Relaxed surfaces of LaWB4 (Pbam)

Miller indices refer to the conventional cell with roughly a = 6.2 Å, b = 11.9 Å, c = 3.7 Å. A slab's termination, or an adsorbate's site, needn't be the most stable one. Unless it was free, the lattice is the bulk crystal's, which may come from another functional.

A (010) slab (16 B, 4 La and 4 W atoms), relaxed in PBEsol:
24
Lattice="3.712 0 0 0 6.1447 0 0 0 26.0866" pbc="T T F"
B 1.856 3.037 8.022
B 1.856 1.408 8.096
La 0 5.384 8.202
W 0 2.29 9.015
B 1.856 3.81 9.556
B 1.856 0.835 9.757
B 1.856 5.312 10.436
B 1.856 2.407 10.664
W 0 3.86 11.024
La 0 0.781 11.861
B 1.856 4.802 12.241
B 1.856 2.946 12.331
B 1.856 1.729 13.845
B 1.856 6.018 13.756
La 0 3.853 14.225
W 0 0.787 15.063
B 1.856 5.479 15.423
B 1.856 2.239 15.651
B 1.856 3.907 16.33
B 1.856 0.737 16.531
W 0 5.363 17.071
La 0 2.311 17.885
B 1.856 4.48 17.991
B 1.856 6.109 18.064

A (110) slab (32 B, 8 La and 8 W atoms), relaxed in PBEsol:
48
Lattice="3.712 0 0 0 13.3951 0 0 0 26.2662" pbc="T T F"
La 0 7.607 7.764
B 1.856 5.488 8.079
B 1.856 3.858 8.367
B 1.856 9.46 8.82
La 0 1.588 9.066
W 0 4.787 9.182
B 1.856 11.075 9.508
B 1.856 12.826 9.471
B 1.856 6.381 9.597
B 1.856 8.149 9.942
B 1.856 3.425 10.043
W 0 9.708 10.077
W 0 12.187 10.514
B 1.856 5.038 10.809
B 1.856 0.296 10.969
B 1.856 2.135 11.248
B 1.856 10.754 11.283
W 0 3.707 11.493
B 1.856 9.005 11.612
La 0 6.888 11.656
B 1.856 12.288 12.194
B 1.856 4.886 12.543
B 1.856 3.066 12.895
La 0 0.88 12.986
La 0 10.395 13.28
B 1.856 8.209 13.371
B 1.856 6.389 13.723
B 1.856 12.382 14.072
La 0 4.387 14.61
B 1.856 2.27 14.655
W 0 7.568 14.773
B 1.856 0.521 14.983
B 1.856 9.14 15.018
B 1.856 10.979 15.297
B 1.856 6.237 15.457
W 0 12.484 15.752
W 0 1.567 16.19
B 1.856 7.85 16.223
B 1.856 3.126 16.324
B 1.856 4.894 16.669
B 1.856 0.201 16.758
B 1.856 11.844 16.795
W 0 6.488 17.085
La 0 9.687 17.2
B 1.856 1.815 17.446
B 1.856 7.417 17.9
B 1.856 5.787 18.187
La 0 3.669 18.502

A (100) slab (32 B, 8 La and 8 W atoms), relaxed in PBEsol:
48
Lattice="3.712 0 0 0 11.9026 0 0 0 29.2766" pbc="T T F"
B 1.856 5.302 8.141
B 1.856 3.732 8.552
La 0 1.776 9.224
W 0 4.95 9.173
B 1.856 6.523 9.324
B 1.856 8.032 10.102
B 1.856 3.669 10.305
W 0 6.989 10.729
La 0 10.164 10.697
B 1.856 5.406 10.79
B 1.856 0.492 10.928
B 1.856 2.222 11.401
B 1.856 8.165 11.808
W 0 1.018 12.312
B 1.856 6.345 12.28
La 0 4.191 12.351
B 1.856 11.39 12.38
B 1.856 9.673 12.905
B 1.856 2.277 13.271
B 1.856 0.553 13.776
W 0 10.933 13.836
La 0 7.763 13.862
B 1.856 5.57 13.997
B 1.856 3.793 14.494
B 1.856 9.744 14.783
B 1.856 11.521 15.279
La 0 1.812 15.414
W 0 4.982 15.441
B 1.856 6.504 15.501
B 1.856 8.229 16.006
B 1.856 3.722 16.371
B 1.856 5.438 16.897
La 0 10.142 16.925
B 1.856 0.393 16.996
W 0 6.97 16.965
B 1.856 2.214 17.468
B 1.856 8.173 17.875
B 1.856 6.444 18.348
W 0 1.038 18.547
B 1.856 11.358 18.487
La 0 4.212 18.58
B 1.856 9.62 18.971
B 1.856 2.08 19.174
B 1.856 0.572 19.953
La 0 7.727 20.052
W 0 10.901 20.104
B 1.856 9.683 20.724
B 1.856 11.253 21.136

A (211) slab (80 B, 20 La and 20 W atoms), relaxed in PBEsol:
120
Lattice="9.6371 0 0 2.8596 12.1356 0 0 0 26.1474" pbc="T T F"
La 7.142 1.187 8.015
B 4.023 6.001 8.148
B 8.364 5.98 8.102
W 6.216 6.48 8.127
La 11.022 7.186 8.056
B 8.13 7.667 8.113
B 12.474 12.048 8.064
B 4.27 1.541 8.202
B 7.382 12.027 8.166
W 2.261 0.361 8.306
B 9.164 3.184 8.448
B 3.247 9.107 8.434
La 2.395 3.531 8.505
La 6.24 9.591 8.525
B 9.945 1.594 8.734
B 4.151 7.616 8.778
W 11.063 10.336 8.805
B 3.693 10.75 8.773
W 7.178 4.265 8.923
B 4.892 4.713 8.912
B 9.444 4.829 8.897
B 8.675 10.934 8.939
B 5.183 2.917 9.011
B 9.041 9.043 8.964
B 1.632 1.263 10.201
B 5.758 5.597 10.234
B 5.436 7.367 10.158
B 4.78 11.443 10.222
B 10.694 5.411 10.279
W 3.379 6.007 10.33
B 9.724 11.638 10.277
W 12.134 12.096 10.329
B 10.253 8.728 10.375
B 6.405 2.677 10.467
La 8.253 6.78 10.626
La 4.394 0.732 10.657
B 7.198 1.077 11.034
B 11.012 7.085 10.992
La 9.198 3.036 11.055
W 4.411 3.835 11.089
La 3.444 9.114 11.054
W 8.246 9.901 11.085
B 10.609 10.354 11.101
B 2.046 4.251 11.233
B 6.752 4.436 11.193
B 2.379 2.516 11.343
B 6.213 8.655 11.34
B 5.892 10.455 11.323
B 8.388 0.722 12.446
B 2.584 6.863 12.43
B 2.925 5.096 12.493
B 11.571 11.041 12.464
B 7.851 4.932 12.691
W 10.209 5.538 12.676
B 7.394 8.318 12.724
B 6.857 11.141 12.68
W 9.242 11.589 12.675
B 3.564 2.319 12.758
La 1.538 0.267 12.88
La 5.392 6.328 12.851
La 6.362 2.576 13.297
La 10.216 8.637 13.267
B 4.36 0.586 13.423
B 8.189 6.585 13.39
W 1.545 3.366 13.471
B 3.903 3.972 13.457
W 5.371 9.451 13.472
B 7.757 9.899 13.467
B 9.17 2.042 13.717
B 8.829 3.808 13.654
B 3.366 8.182 13.702
B 3.042 9.999 13.683
B 5.541 0.25 14.808
B 9.375 6.388 14.805
B 8.721 10.585 14.824
B 9.708 4.653 14.915
B 5.002 4.468 14.955
B 4.004 10.686 15.047
W 7.343 5.069 15.059
La 2.555 5.868 15.092
B 4.556 7.828 15.113
W 6.368 11.139 15.062
La 11.17 11.926 15.093
B 0.742 1.819 15.155
La 3.5 2.125 15.521
La 7.359 8.172 15.49
B 5.349 6.227 15.681
B 1.501 0.177 15.772
W 8.375 2.897 15.817
W 2.479 8.944 15.819
B 5.996 3.308 15.913
B 1.06 3.494 15.869
B 10.121 7.642 15.947
B 4.889 9.402 15.871
B 9.833 9.597 15.925
B 6.318 1.537 15.99
B 6.571 5.987 17.137
B 6.862 4.192 17.236
W 4.575 4.639 17.225
B 5.938 10.106 17.209
B 5.572 11.997 17.183
B 2.31 4.075 17.251
W 3.551 10.704 17.343
B 7.603 1.288 17.369
B 1.808 7.311 17.414
B 10.92 10.29 17.374
La 9.359 5.374 17.642
La 8.373 11.449 17.623
B 2.59 5.72 17.7
B 11.366 11.933 17.713
W 9.493 8.543 17.842
B 7.484 7.363 17.946
B 3.624 1.238 18.035
W 5.538 2.425 18.021
B 3.39 2.924 18.045
B 7.731 2.903 18
B 7.232 9.013 17.982
La 0.732 1.718 18.091
La 4.612 7.717 18.133
B 2.139 8.992 18.083
